Relaxed structures from a DFT study of CCHCHCHC adsorbed on Ru(10-15)

They can include metastable forms and reference structures, such as a clean host or a free molecule. Learned potentials proposed many of the starting structures, and made any amorphous part.

A slab (C5H3Ru80), relaxed in rev-vdW-DF2 with the first 40 atoms held:
88
Lattice="12.5651 0 0 -1.1695 10.7792 0 0 0 22.5" pbc="T T F"
Ru 6.883 0.747 6
Ru 6.591 3.442 6
Ru 6.299 6.136 6
Ru 6.006 8.831 6
Ru 0.308 0.034 6.134
Ru 0.016 2.728 6.134
Ru -0.276 5.423 6.134
Ru -0.569 8.118 6.134
Ru 4.544 1.856 6.804
Ru 4.252 4.551 6.804
Ru 3.96 7.246 6.804
Ru 3.667 9.941 6.804
Ru 10.535 1.143 6.937
Ru 10.242 3.838 6.937
Ru 9.95 6.533 6.937
Ru 9.657 9.227 6.937
Ru 2.498 0.271 7.607
Ru 2.205 2.966 7.607
Ru 1.913 5.661 7.607
Ru 1.621 8.355 7.607
Ru 8.196 2.252 7.741
Ru 7.903 4.947 7.741
Ru 7.611 7.642 7.741
Ru 7.318 10.337 7.741
Ru 0.159 1.381 8.411
Ru -0.134 4.075 8.411
Ru -0.426 6.77 8.411
Ru -0.718 9.465 8.411
Ru 6.149 0.667 8.544
Ru 5.857 3.362 8.544
Ru 5.564 6.057 8.544
Ru 5.272 8.752 8.544
Ru 10.385 2.49 9.214
Ru 10.092 5.185 9.214
Ru 9.8 7.88 9.214
Ru 9.508 10.574 9.214
Ru 3.81 1.777 9.348
Ru 3.518 4.471 9.348
Ru 3.225 7.166 9.348
Ru 2.933 9.861 9.348
Ru 8.322 0.902 9.999
Ru 8.029 3.599 9.999
Ru 7.751 6.299 10.008
Ru 7.46 8.985 10.008
Ru 1.767 0.193 10.12
Ru 1.469 2.886 10.12
Ru 1.179 5.578 10.118
Ru 0.892 8.277 10.118
Ru 6.02 2.018 10.815
Ru 5.71 4.708 10.803
Ru 5.399 7.402 10.802
Ru 5.126 10.101 10.806
Ru 11.989 1.3 10.944
Ru 11.697 3.996 10.944
Ru 11.383 6.684 10.951
Ru 11.089 9.386 10.951
Ru 3.935 0.422 11.639
Ru 3.631 3.121 11.65
Ru 3.343 5.82 11.638
Ru 3.056 8.51 11.641
Ru 9.635 2.408 11.749
Ru 9.346 5.155 11.733
Ru 9.036 7.797 11.737
Ru 8.772 10.444 11.734
Ru 1.582 1.537 12.344
Ru 1.29 4.225 12.345
Ru 0.995 6.929 12.334
Ru 0.7 9.614 12.335
Ru 6.941 6.242 12.481
Ru 6.657 8.867 12.481
Ru 7.54 0.79 12.606
Ru 7.241 3.542 12.606
Ru 11.615 5.369 13.124
Ru 11.324 8.044 13.09
Ru 11.036 10.72 13.123
C 9.499 0.975 13.209
Ru 5.308 1.941 13.235
Ru 11.947 2.659 13.161
C 9.195 3.781 13.207
Ru 5.011 4.636 13.236
Ru 4.714 7.328 13.239
Ru 4.432 10.02 13.239
C 10.351 1.201 14.353
C 10.076 3.746 14.351
C 10.624 2.518 14.885
H 10.553 0.36 15.04
H 10.092 4.611 15.037
H 11.121 2.573 15.858

A slab (C5H3Ru80), relaxed in rev-vdW-DF2 with the first 40 atoms held:
88
Lattice="12.5651 0 0 -1.1695 10.7792 0 0 0 22.5" pbc="T T F"
Ru 6.883 0.747 6
Ru 6.591 3.442 6
Ru 6.299 6.136 6
Ru 6.006 8.831 6
Ru 0.308 0.034 6.134
Ru 0.016 2.728 6.134
Ru -0.276 5.423 6.134
Ru -0.569 8.118 6.134
Ru 4.544 1.856 6.804
Ru 4.252 4.551 6.804
Ru 3.96 7.246 6.804
Ru 3.667 9.941 6.804
Ru 10.535 1.143 6.937
Ru 10.242 3.838 6.937
Ru 9.95 6.533 6.937
Ru 9.657 9.227 6.937
Ru 2.498 0.271 7.607
Ru 2.205 2.966 7.607
Ru 1.913 5.661 7.607
Ru 1.621 8.355 7.607
Ru 8.196 2.252 7.741
Ru 7.903 4.947 7.741
Ru 7.611 7.642 7.741
Ru 7.318 10.337 7.741
Ru 0.159 1.381 8.411
Ru -0.134 4.075 8.411
Ru -0.426 6.77 8.411
Ru -0.718 9.465 8.411
Ru 6.149 0.667 8.544
Ru 5.857 3.362 8.544
Ru 5.564 6.057 8.544
Ru 5.272 8.752 8.544
Ru 10.385 2.49 9.214
Ru 10.092 5.185 9.214
Ru 9.8 7.88 9.214
Ru 9.508 10.574 9.214
Ru 3.81 1.777 9.348
Ru 3.518 4.471 9.348
Ru 3.225 7.166 9.348
Ru 2.933 9.861 9.348
Ru 8.337 0.898 10.002
Ru 8.027 3.592 10.002
Ru 7.733 6.299 10.002
Ru 7.459 8.995 10.002
Ru 1.766 0.19 10.115
Ru 1.475 2.882 10.123
Ru 1.189 5.581 10.13
Ru 0.892 8.281 10.122
Ru 6.009 2.014 10.813
Ru 5.709 4.71 10.807
Ru 5.422 7.409 10.812
Ru 5.122 10.099 10.807
Ru 11.704 4.004 10.926
Ru 11.414 6.683 10.925
Ru 11.972 1.307 10.955
Ru 11.1 9.376 10.954
Ru 3.626 3.119 11.649
Ru 3.925 0.435 11.652
Ru 9.647 2.398 11.722
Ru 9.38 5.108 11.685
Ru 3.338 5.821 11.651
Ru 9.062 7.812 11.723
Ru 3.045 8.495 11.66
Ru 8.749 10.492 11.741
Ru 1.6 1.515 12.335
Ru 1.295 4.214 12.341
Ru 1.001 6.938 12.339
Ru 0.727 9.642 12.331
Ru 7.54 0.794 12.481
Ru 6.661 8.929 12.478
Ru 7.277 3.519 12.572
Ru 6.987 6.21 12.572
Ru 11.831 2.689 13.103
Ru 11.47 5.333 13.12
Ru 11.257 7.996 13.102
Ru 11.04 10.739 13.089
Ru 5.303 1.93 13.242
Ru 4.965 4.63 13.226
Ru 4.717 7.338 13.245
Ru 4.424 10.023 13.232
C 9.987 3.754 13.33
C 9.683 6.561 13.33
C 8.817 3.76 14.213
C 8.543 6.303 14.214
C 8.13 4.973 14.579
H 8.671 2.906 14.886
H 8.218 7.107 14.886
H 7.393 4.893 15.382

A slab (C5H3Ru80), relaxed in rev-vdW-DF2 with the first 40 atoms held:
88
Lattice="12.5651 0 0 -1.1695 10.7792 0 0 0 22.5" pbc="T T F"
Ru 6.883 0.747 6
Ru 6.591 3.442 6
Ru 6.299 6.136 6
Ru 6.006 8.831 6
Ru 0.308 0.034 6.134
Ru 0.016 2.728 6.134
Ru -0.276 5.423 6.134
Ru -0.569 8.118 6.134
Ru 4.544 1.856 6.804
Ru 4.252 4.551 6.804
Ru 3.96 7.246 6.804
Ru 3.667 9.941 6.804
Ru 10.535 1.143 6.937
Ru 10.242 3.838 6.937
Ru 9.95 6.533 6.937
Ru 9.657 9.227 6.937
Ru 2.498 0.271 7.607
Ru 2.205 2.966 7.607
Ru 1.913 5.661 7.607
Ru 1.621 8.355 7.607
Ru 8.196 2.252 7.741
Ru 7.903 4.947 7.741
Ru 7.611 7.642 7.741
Ru 7.318 10.337 7.741
Ru 0.159 1.381 8.411
Ru -0.134 4.075 8.411
Ru -0.426 6.77 8.411
Ru -0.718 9.465 8.411
Ru 6.149 0.667 8.544
Ru 5.857 3.362 8.544
Ru 5.564 6.057 8.544
Ru 5.272 8.752 8.544
Ru 10.385 2.49 9.214
Ru 10.092 5.185 9.214
Ru 9.8 7.88 9.214
Ru 9.508 10.574 9.214
Ru 3.81 1.777 9.348
Ru 3.518 4.471 9.348
Ru 3.225 7.166 9.348
Ru 2.933 9.861 9.348
Ru 8.325 0.903 10.009
Ru 8.041 3.604 10.001
Ru 7.762 6.296 10.013
Ru 7.448 8.986 9.981
Ru 1.769 0.19 10.121
Ru 1.481 2.894 10.121
Ru 1.183 5.585 10.112
Ru 0.887 8.276 10.114
Ru 6.003 2.013 10.811
Ru 5.704 4.706 10.802
Ru 5.414 7.395 10.806
Ru 5.121 10.105 10.812
Ru 11.992 1.299 10.918
Ru 11.685 3.987 10.945
Ru 11.12 9.393 10.943
Ru 11.375 6.694 10.954
Ru 3.922 0.439 11.643
Ru 3.045 8.504 11.64
Ru 9.647 2.422 11.716
Ru 3.633 3.11 11.657
Ru 9.33 5.103 11.74
Ru 3.339 5.824 11.653
Ru 8.792 10.531 11.749
Ru 9.061 7.763 11.778
Ru 1.566 1.526 12.341
Ru 1.322 4.261 12.32
Ru 0.976 6.929 12.336
Ru 0.733 9.613 12.336
Ru 7.236 3.535 12.477
Ru 6.951 6.168 12.48
Ru 6.639 8.901 12.523
Ru 7.555 0.834 12.626
Ru 11.846 2.631 13.098
Ru 11.619 5.33 13.088
Ru 11.339 8.058 13.104
Ru 10.99 10.774 13.11
Ru 5.287 1.953 13.246
Ru 5.005 4.633 13.233
Ru 4.705 7.316 13.241
C 8.66 9.11 13.209
Ru 4.358 10.018 13.241
C 10.296 1.186 13.338
C 9.167 1.109 14.26
C 7.835 9.338 14.351
C 7.37 10.679 14.674
H 8.93 2 14.854
H 7.698 8.562 15.111
H 6.667 10.755 15.509
